Relaxed structures: Cmc21 Si2N2O(010) on Pbcn AlTaO4(010)

1 cell of Si2N2O(010) on 2 of AlTaO4(010), with [001] along [001]; the film is strained by +0.6% and −2.1% in the plane and +0.0% along its normal. The learned potential PET-MAD placed the film on the substrate, for up to three pairs of terminations. DFT then relaxed up to 6 Å on each side of the interface, with the rest of the substrate held and the rest of the film rigid, and the same atoms of each slab alone.

The strained slab of Cmc21 Si2N2O(010) alone (28 N, 14 O and 28 Si atoms), relaxed in r2SCAN+rVV10:
70
Lattice="0 4.7488 0 -8.925 0 0 0 0 32" pbc="T T F"
N -8.275 4.312 7.037
N -3.151 4.311 7.036
O -1.251 1.657 7.111
Si -2.717 1.049 7.433
Si -8.71 1.05 7.433
O -5.714 3.752 7.946
Si -7.312 3.642 8.23
Si -4.115 3.641 8.229
N -7.761 1.986 8.463
N -3.667 1.985 8.462
N -7.608 4.336 9.826
N -3.819 4.334 9.825
Si -7.278 1.252 9.972
Si -4.149 1.25 9.971
O -5.713 1.583 10.241
O -1.251 3.909 10.672
Si -8.605 3.634 11.034
Si -2.822 3.631 11.033
N -8.251 1.966 11.195
N -3.176 1.964 11.194
N -8.257 4.34 12.57
N -3.173 4.338 12.569
Si -8.614 1.254 12.721
Si -2.814 1.251 12.721
O -1.252 1.529 13.075
O -5.714 3.902 13.436
Si -7.276 3.626 13.787
Si -4.151 3.628 13.788
N -7.636 1.965 13.939
N -3.796 1.965 13.937
N -7.635 4.338 15.315
N -3.794 4.34 15.316
Si -7.277 1.251 15.466
Si -4.152 1.254 15.467
O -5.714 1.529 15.82
O -1.251 3.902 16.182
Si -8.613 3.628 16.534
Si -2.813 3.626 16.532
N -8.258 1.965 16.683
N -3.173 1.965 16.685
N -8.257 4.34 18.061
N -3.173 4.338 18.06
Si -8.614 1.254 18.213
Si -2.814 1.251 18.212
O -1.252 1.529 18.566
O -5.714 3.902 18.927
Si -7.276 3.626 19.278
Si -4.151 3.628 19.279
N -7.636 1.965 19.43
N -3.796 1.965 19.429
N -7.642 4.34 20.802
N -3.783 4.341 20.803
Si -7.287 1.256 20.964
Si -4.141 1.258 20.965
O -5.714 1.528 21.32
O -1.25 3.952 21.762
Si -8.61 3.626 22.029
Si -2.816 3.627 22.031
N -8.282 1.96 22.169
N -3.142 1.962 22.167
N -8.133 4.359 23.538
N -3.291 4.362 23.539
Si -8.574 1.267 23.767
Si -2.849 1.27 23.765
O -1.249 1.389 24.043
Si -7.17 3.423 24.554
Si -4.253 3.429 24.556
N -7.584 1.929 24.941
N -3.841 1.931 24.936
O -5.713 4.052 24.881

The interface (16 Al, 28 N, 78 O, 28 Si and 16 Ta atoms), relaxed in r2SCAN+rVV10:
166
Lattice="0 4.7488 0 -8.925 0 0 0 0 56" pbc="T T F"
O -5.641 2.503 7.325
O -1.179 2.503 7.325
O -7.745 4.622 7.324
O -3.282 4.622 7.324
Al -4.462 1.188 7.686
Al 0 1.188 7.686
Ta -6.694 3.562 8.507
Ta -2.231 3.562 8.507
O -5.427 0.291 8.867
O -0.965 0.291 8.867
O -7.96 2.085 8.866
O -3.498 2.085 8.866
O -5.701 2.721 10.245
O -1.238 2.721 10.245
O -7.687 4.404 10.245
O -3.224 4.404 10.245
Ta -4.463 1.187 10.546
Ta -0.001 1.187 10.546
Al -6.694 3.561 11.613
Al -2.232 3.561 11.613
O -5.65 0.355 11.753
O -1.188 0.355 11.753
O -7.735 2.018 11.751
O -3.273 2.018 11.751
O -5.655 2.737 13.031
O -1.193 2.737 13.031
O -7.732 4.386 13.031
O -3.27 4.386 13.031
Al -6.694 1.187 13.118
Al -2.231 1.187 13.118
Ta -4.463 3.562 14.282
Ta 0 3.562 14.282
O -5.683 0.387 14.496
O -1.221 0.387 14.496
O -7.704 1.987 14.496
O -3.242 1.987 14.496
O -5.473 2.762 15.909
O -1.01 2.762 15.909
O -7.915 4.362 15.909
O -3.452 4.362 15.909
Ta -6.694 1.187 16.123
Ta -2.231 1.187 16.123
Al -4.463 3.562 17.287
Al 0 3.562 17.287
O -5.501 0.363 17.374
O -1.039 0.363 17.374
O -7.886 2.011 17.374
O -3.424 2.011 17.374
Al -4.463 1.187 18.747
Al 0 1.187 18.747
O -5.501 2.737 18.66
O -1.039 2.737 18.66
O -7.886 4.386 18.66
O -3.424 4.386 18.66
Ta -6.694 3.562 19.911
Ta -2.231 3.562 19.911
O -5.473 0.387 20.125
O -1.01 0.387 20.125
O -7.915 1.987 20.125
O -3.452 1.987 20.125
O -5.683 2.762 21.539
O -1.221 2.762 21.539
O -7.704 4.362 21.539
O -3.242 4.362 21.539
Ta -4.463 1.187 21.753
Ta 0 1.187 21.753
Al -6.694 3.562 22.916
Al -2.231 3.562 22.916
O -5.655 0.363 23.004
O -1.193 0.363 23.004
O -7.732 2.011 23.004
O -3.27 2.011 23.004
Al -6.704 1.182 24.338
O -5.648 2.748 24.303
O -1.2 2.74 24.305
O -7.757 4.37 24.305
O -3.265 4.389 24.291
Al -2.229 1.189 24.404
Ta -4.394 3.513 25.549
Ta -0.01 3.542 25.585
O -5.688 0.395 25.7
O -7.73 1.981 25.701
O -1.252 0.365 25.799
O -3.236 1.984 25.771
Ta -6.605 1.201 27.24
O -5.377 2.703 27.196
O -0.955 2.658 27.228
O -7.963 4.409 27.16
O -3.458 4.372 27.193
Ta -2.1 1.129 27.482
O -5.706 0.112 28.343
Al -4.418 3.62 28.578
O -1.134 0.142 28.672
Al -8.587 3.822 28.74
O -3.384 2.02 28.84
O -7.818 2.11 28.777
O -5.647 1.994 29.987
Si -4.135 1.341 30.205
Si -7.211 1.437 30.197
N -3.936 4.436 30.227
N -7.655 4.55 30.244
N -7.729 2.17 31.627
N -3.711 2.104 31.657
Si -7.303 3.824 31.77
Si -4.168 3.757 31.782
O -5.737 3.983 32.209
O -1.254 1.693 32.549
Si -8.626 1.421 32.886
Si -2.801 1.388 32.901
N -8.258 4.516 33.022
N -3.182 4.479 33.01
N -8.251 2.131 34.404
N -3.17 2.113 34.414
Si -2.822 3.779 34.549
Si -8.615 3.793 34.55
O -1.257 4.071 34.893
O -5.717 1.689 35.269
Si -7.28 1.407 35.624
Si -4.154 1.409 35.625
N -7.64 4.495 35.776
N -3.799 4.495 35.775
N -7.639 2.119 37.152
N -3.798 2.121 37.153
Si -7.28 3.781 37.303
Si -4.155 3.784 37.304
O -5.718 4.058 37.657
O -1.255 1.683 38.019
Si -8.617 1.409 38.371
Si -2.817 1.407 38.369
N -8.262 4.495 38.52
N -3.177 4.495 38.522
N -8.261 2.121 39.899
N -3.176 2.119 39.897
Si -8.618 3.784 40.05
Si -2.818 3.781 40.049
O -1.255 4.058 40.403
O -5.717 1.683 40.764
Si -7.28 1.407 41.115
Si -4.154 1.409 41.116
N -7.64 4.495 41.268
N -3.799 4.495 41.266
N -7.639 2.119 42.643
N -3.798 2.121 42.644
Si -7.28 3.781 42.795
Si -4.155 3.784 42.795
O -5.718 4.058 43.149
O -1.256 1.686 43.494
Si -8.62 1.409 43.859
Si -2.816 1.411 43.86
N -8.266 4.494 44.005
N -3.169 4.497 44.005
N -8.282 2.12 45.39
N -3.154 2.122 45.392
Si -8.638 3.777 45.52
Si -2.795 3.778 45.519
O -1.254 4.102 45.885
O -5.718 1.578 46.057
Si -7.263 1.442 46.616
Si -4.173 1.444 46.617
N -7.653 4.52 46.739
N -3.774 4.522 46.741
Si -7.056 3.64 48.018
Si -4.371 3.648 48.022
N -7.458 2.1 48.149
N -3.983 2.103 48.149
O -5.717 4.302 48.682

The strained slab of Cmc21 Si2N2O(010) alone (28 N, 14 O and 28 Si atoms), relaxed in r2SCAN+rVV10:
70
Lattice="0 4.7488 0 -8.925 0 0 0 0 32" pbc="T T F"
O -5.752 1.857 6.526
N -7.499 4.415 7.049
N -4.005 4.416 7.049
Si -7.099 1.206 7.182
Si -4.404 1.208 7.181
N -7.702 2.086 8.457
N -3.802 2.087 8.457
Si -7.3 3.758 8.58
Si -4.205 3.759 8.58
O -5.752 3.87 9.132
O -1.29 1.674 9.315
Si -8.674 1.347 9.685
Si -2.83 1.348 9.685
N -8.315 4.44 9.813
N -3.19 4.441 9.812
N -8.299 2.065 11.199
N -3.205 2.066 11.2
Si -8.655 3.731 11.347
Si -2.85 3.732 11.346
O -1.29 4.011 11.714
O -5.752 1.635 12.06
Si -7.314 1.351 12.414
Si -4.189 1.354 12.415
N -7.674 4.439 12.566
N -3.834 4.439 12.565
N -7.673 2.064 13.942
N -3.832 2.066 13.943
Si -7.315 3.726 14.094
Si -4.19 3.728 14.094
O -5.752 4.003 14.448
O -1.289 1.628 14.809
Si -8.651 1.354 15.161
Si -2.852 1.351 15.159
N -8.296 4.439 15.31
N -3.212 4.439 15.312
N -8.295 2.066 16.689
N -3.211 2.064 16.688
Si -8.652 3.728 16.84
Si -2.852 3.726 16.839
O -1.29 4.003 17.193
O -5.752 1.628 17.555
Si -7.314 1.351 17.905
Si -4.189 1.354 17.907
N -7.674 4.439 18.058
N -3.834 4.439 18.056
N -7.673 2.064 19.433
N -3.832 2.066 19.434
Si -7.315 3.726 19.585
Si -4.19 3.728 19.586
O -5.752 4.003 19.939
O -1.29 1.631 20.285
Si -8.655 1.354 20.649
Si -2.85 1.356 20.65
N -8.3 4.439 20.795
N -3.203 4.441 20.795
N -8.317 2.064 22.181
N -3.188 2.066 22.182
Si -8.672 3.721 22.311
Si -2.829 3.722 22.309
O -1.288 4.046 22.676
O -5.753 1.522 22.848
Si -7.298 1.387 23.406
Si -4.207 1.389 23.407
N -7.688 4.464 23.529
N -3.809 4.467 23.531
Si -7.091 3.585 24.808
Si -4.406 3.592 24.812
N -7.493 2.044 24.939
N -4.018 2.047 24.94
O -5.751 4.247 25.473
